Crystal record: Na2KAt3 (P-3m1)

This crystal was derived from Rb2KAt3 (P-3m1; itself a constructed crystal) by replacing Rb by Na.

We optimised the atoms and lattice with plane-wave r2SCAN in our DFT code, keeping the symmetry. For comparison we relaxed it with PBEsol (VASP) and r2SCAN+SOC (our DFT code).

Computing times, on virtual CPUs of a shared AMD EPYC server
Method | k-points | One run
r2SCAN (our DFT code) | 6×6×2 | 38 s on 1 CPU
PBEsol (VASP) | 6×6×2 | not given
r2SCAN+SOC (our DFT code) | 6×6×2 | 34 s on 2 CPUs
TM (VASP) | 6×6×2 | not given
HSE06 (our DFT code) | 3×3×1 | 34 s on 1 CPU
DD-r2SCANH (VASP) | 3×3×1 | not given
One run is the wall time to compute the 6-atom cell from scratch, at fixed geometry with those k-points, plus any analysis of its bands, orbitals and charges, which differs between methods. One run of DD-r2SCANH (VASP) leaves out the run for its permittivity.

Spin-orbit coupling splits the 6p bands of At by 2 eV or more, so the gaps, masses and densities of states of a method without it are rough.

data_Na2KAt3
_symmetry_space_group_name_H-M 'P-3m1'
_symmetry_Int_Tables_number 164
_cell_length_a 4.835
_cell_length_b 4.835
_cell_length_c 11.981
_cell_angle_alpha 90
_cell_angle_beta 90
_cell_angle_gamma 120
loop_
_atom_site_label
_atom_site_fract_x
_atom_site_fract_y
_atom_site_fract_z
K1 0 0 0
Na1 0.3333 0.6667 0.343
At1 0 0 0.5
At2 0.6667 0.3333 0.1882

K has 6 At at 3.59 Å; Na has 6 At at 3.35 to 3.37 Å.

Property | Method and value
Band gap (eV) | r2SCAN gives 3.29, PBEsol gives 2.55, r2SCAN+SOC gives 2.41
Formation energy (eV/atom) | r2SCAN gives −1.567, PBEsol gives −1.278, r2SCAN+SOC gives −1.240
Volume per atom (Å³) | r2SCAN gives 40.42, PBEsol gives 38.99, r2SCAN+SOC gives 40.77
Mean static permittivity | r2SCAN gives 6.9, PBEsol gives 7.2
Bulk modulus (GPa) | PBEsol gives 14
Harmonic-mean electron mass (m_e) | r2SCAN gives 0.235, PBEsol gives 0.205, r2SCAN+SOC gives 0.217

In r2SCAN the gap is direct; the valence edge is mainly At p; the conduction edge is mainly Na s, K s and At s. The hybrid DD-r2SCANH in the program VASP disagrees on the band gap, giving 4.82 eV.

At 0 K, r2SCAN finds no imaginary vibration at the zone centre.